Relaxed surfaces of CoAl3Ni4 (Cmmm)

Miller indices refer to the conventional cell with roughly a = 7.4 Å, b = 6.6 Å, c = 3.7 Å. A slab's termination, or an adsorbate's site, needn't be the most stable one. Unless it was free, the lattice is the bulk crystal's, which may come from another functional.

A (221) slab (18 Al, 6 Co and 24 Ni atoms), relaxed in r2SCAN:
48
Lattice="4.9331 0 0 0.4933 9.0182 0 0 0 24.5711" pbc="T T F"
Al 2.879 1.251 6.984
Al 4.333 3.564 6.972
Co 0.742 5.76 7.144
Al 1.954 7.988 7.109
Ni 0.413 1.269 7.22
Ni 4.437 8.048 7.171
Ni 1.838 3.454 7.293
Ni 3.196 5.783 7.263
Ni 3.731 2.296 9.05
Ni 2.488 0.012 9.155
Ni 0.251 4.509 9.176
Al 2.736 4.476 9.211
Al 4.228 6.823 9.171
Co 0.54 8.988 9.202
Al 1.253 2.163 9.31
Ni 1.735 6.693 9.289
Al 3.745 0.981 11.117
Co 4.941 3.177 11.227
Ni 3.678 5.503 11.154
Al 2.697 7.698 11.237
Ni 2.479 3.161 11.269
Ni 5.184 7.672 11.283
Ni 1.259 0.845 11.393
Al 1.195 5.357 11.363
Al 3.738 4.163 13.209
Ni 3.675 8.675 13.178
Al 2.236 1.822 13.334
Ni 4.682 1.848 13.288
Co 4.925 6.343 13.344
Ni 2.454 6.359 13.302
Ni 1.255 4.017 13.417
Al 1.188 8.539 13.454
Ni 3.199 2.827 15.282
Al 3.68 7.357 15.261
Ni 1.952 0.49 15.417
Co 4.393 0.532 15.369
Al 0.705 2.697 15.4
Al 2.197 5.044 15.36
Ni 4.682 5.011 15.395
Ni 1.203 7.224 15.521
Ni 1.737 3.737 17.308
Ni 3.096 6.066 17.278
Ni 0.497 1.472 17.4
Co 4.191 3.76 17.427
Ni 4.52 8.251 17.351
Al 2.979 1.532 17.462
Al 0.6 5.956 17.599
Al 2.054 8.269 17.587

A (221) slab with H added as an adsorbate (36 Al, 12 Co, 1 H and 48 Ni atoms, net moment 0.3 μB), relaxed in r2SCAN with the first 48 atoms held:
97
Lattice="-9.8663 0 0 4.4398 -9.0182 0 0 0 24.5711" pbc="T T F"
Al -2.547 -7.768 5.734
Al 2.386 -7.768 5.734
Al -6.026 -5.454 5.722
Al -1.093 -5.454 5.722
Co -4.684 -3.258 5.894
Co 0.249 -3.258 5.894
Al -8.405 -1.03 5.859
Ni -5.923 -0.971 5.921
Al -3.472 -1.03 5.859
Ni -0.99 -0.971 5.921
Ni -5.013 -7.75 5.97
Ni -0.08 -7.75 5.97
Ni -3.589 -5.564 6.043
Ni 1.344 -5.564 6.043
Ni -7.163 -3.235 6.013
Ni -2.23 -3.235 6.013
Ni -1.696 -6.722 7.8
Ni 3.237 -6.722 7.8
Ni -2.939 -9.007 7.905
Ni 1.994 -9.007 7.905
Ni -5.175 -4.509 7.926
Ni -0.242 -4.509 7.926
Al -6.131 -2.195 7.921
Al -1.198 -2.195 7.921
Al -7.624 -4.542 7.961
Al -2.691 -4.542 7.961
Ni -8.625 -2.325 8.039
Ni -3.692 -2.325 8.039
Co -9.819 -0.031 7.952
Co -4.886 -0.031 7.952
Al -4.173 -6.855 8.06
Al 0.76 -6.855 8.06
Al -1.681 -8.037 9.867
Al 3.252 -8.037 9.867
Ni -6.682 -3.515 9.904
Ni -1.749 -3.515 9.904
Ni -2.947 -5.857 10.019
Ni 1.986 -5.857 10.019
Co -5.419 -5.842 9.977
Co -0.486 -5.842 9.977
Al -7.662 -1.321 9.987
Ni -5.176 -1.346 10.033
Al -2.729 -1.321 9.987
Ni -0.242 -1.346 10.033
Ni -4.168 -8.173 10.143
Ni 0.765 -8.173 10.143
Al -4.232 -3.662 10.113
Al 0.702 -3.662 10.113
Al -6.62 -4.855 11.949
Ni -6.689 -0.341 11.935
Ni -1.751 -0.346 11.931
Ni -5.677 -7.174 12.036
Ni -0.753 -7.17 12.043
Al -1.687 -4.854 11.961
Al -3.196 -7.193 12.086
Al 1.739 -7.198 12.078
Ni -7.904 -2.66 12.051
Co -5.433 -2.675 12.089
Ni -2.971 -2.666 12.06
Co -0.499 -2.677 12.091
Ni -4.169 -4.999 12.17
Ni 0.766 -5.004 12.168
Al -9.172 -0.479 12.204
Al -4.239 -0.48 12.197
Ni -2.231 -6.196 14.041
Ni 2.706 -6.182 14.006
Al -6.67 -1.663 14.012
Al -1.735 -1.669 14.009
Co -1.019 -8.495 14.12
Co 3.907 -8.485 14.123
Al 0.22 -6.327 14.15
Ni -5.679 -4.014 14.125
Al -3.226 -3.99 14.133
Ni -0.733 -4.011 14.14
Al 1.712 -3.976 14.108
Ni -3.472 -8.523 14.175
Ni 1.469 -8.537 14.156
Al -4.728 -6.322 14.157
Ni -4.211 -1.8 14.26
Ni 0.722 -1.8 14.262
Ni -7.249 -2.955 16.022
Ni -2.306 -2.963 16.033
Ni -3.635 -5.338 16.117
Ni 1.282 -5.286 16.052
Ni -5.801 -0.793 16.103
Ni -0.879 -0.776 16.095
Ni 0.059 -7.56 16.15
Ni -4.862 -7.547 16.188
Al -2.369 -7.523 16.187
Al 2.538 -7.473 16.169
Co -6.129 -5.282 16.16
Co -1.181 -5.273 16.17
Al -4.821 -3.091 16.311
Al 0.13 -3.067 16.342
Al -8.276 -0.765 16.334
Al -3.337 -0.761 16.331
H -4.814 -6.111 17.072

A (221) slab with H added as an adsorbate (36 Al, 12 Co, 1 H and 48 Ni atoms, net moment 0.9 μB), relaxed in r2SCAN with the first 48 atoms held:
97
Lattice="-9.8663 0 0 4.4398 -9.0182 0 0 0 24.5711" pbc="T T F"
Al -2.547 -7.768 5.734
Al 2.386 -7.768 5.734
Al -6.026 -5.454 5.722
Al -1.093 -5.454 5.722
Co -4.684 -3.258 5.894
Co 0.249 -3.258 5.894
Al -8.405 -1.03 5.859
Ni -5.923 -0.971 5.921
Al -3.472 -1.03 5.859
Ni -0.99 -0.971 5.921
Ni -5.013 -7.75 5.97
Ni -0.08 -7.75 5.97
Ni -3.589 -5.564 6.043
Ni 1.344 -5.564 6.043
Ni -7.163 -3.235 6.013
Ni -2.23 -3.235 6.013
Ni -1.696 -6.722 7.8
Ni 3.237 -6.722 7.8
Ni -2.939 -9.007 7.905
Ni 1.994 -9.007 7.905
Ni -5.175 -4.509 7.926
Ni -0.242 -4.509 7.926
Al -6.131 -2.195 7.921
Al -1.198 -2.195 7.921
Al -7.624 -4.542 7.961
Al -2.691 -4.542 7.961
Ni -8.625 -2.325 8.039
Ni -3.692 -2.325 8.039
Co -9.819 -0.031 7.952
Co -4.886 -0.031 7.952
Al -4.173 -6.855 8.06
Al 0.76 -6.855 8.06
Al -1.681 -8.037 9.867
Al 3.252 -8.037 9.867
Ni -6.682 -3.515 9.904
Ni -1.749 -3.515 9.904
Ni -2.947 -5.857 10.019
Ni 1.986 -5.857 10.019
Co -5.419 -5.842 9.977
Co -0.486 -5.842 9.977
Al -7.662 -1.321 9.987
Ni -5.176 -1.346 10.033
Al -2.729 -1.321 9.987
Ni -0.242 -1.346 10.033
Ni -4.168 -8.173 10.143
Ni 0.765 -8.173 10.143
Al -4.232 -3.662 10.113
Al 0.702 -3.662 10.113
Al -1.688 -4.855 11.95
Ni -6.688 -0.348 11.928
Ni -1.756 -0.345 11.933
Ni -5.682 -7.168 12.042
Ni -0.742 -7.173 12.037
Al -6.623 -4.855 11.962
Al -3.198 -7.199 12.077
Al 1.734 -7.194 12.087
Ni -7.907 -2.657 12.054
Co -5.433 -2.68 12.101
Ni -2.972 -2.658 12.051
Co -0.503 -2.667 12.085
Ni -4.174 -5.005 12.168
Ni 0.763 -5.003 12.166
Al -9.175 -0.476 12.203
Al -4.244 -0.483 12.21
Ni -2.237 -6.189 13.996
Ni 2.708 -6.198 14.024
Al -6.667 -1.664 14.017
Al -1.742 -1.666 14.026
Co -1.029 -8.477 14.118
Co 3.902 -8.486 14.123
Al -3.222 -3.979 14.105
Ni -0.751 -3.994 14.109
Al 1.706 -3.984 14.113
Ni -3.468 -8.533 14.161
Ni 1.459 -8.525 14.159
Al -4.711 -6.326 14.169
Al 0.187 -6.302 14.178
Ni -5.664 -4.015 14.161
Ni -4.206 -1.802 14.284
Ni 0.719 -1.798 14.265
Ni -7.284 -2.958 16.035
Ni 1.264 -5.302 16.063
Ni -3.705 -5.232 16.102
Ni -2.374 -2.972 16.075
Ni -0.893 -0.783 16.107
Ni -5.843 -0.746 16.103
Ni -4.918 -7.555 16.16
Ni 0.026 -7.562 16.162
Al 2.498 -7.496 16.2
Al -2.43 -7.441 16.178
Co -6.176 -5.262 16.178
Co -1.223 -5.265 16.16
Al 0.082 -3.106 16.314
Al -4.876 -3.027 16.346
Al -8.298 -0.751 16.327
Al -3.365 -0.75 16.342
H -2.5 -4.403 16.984
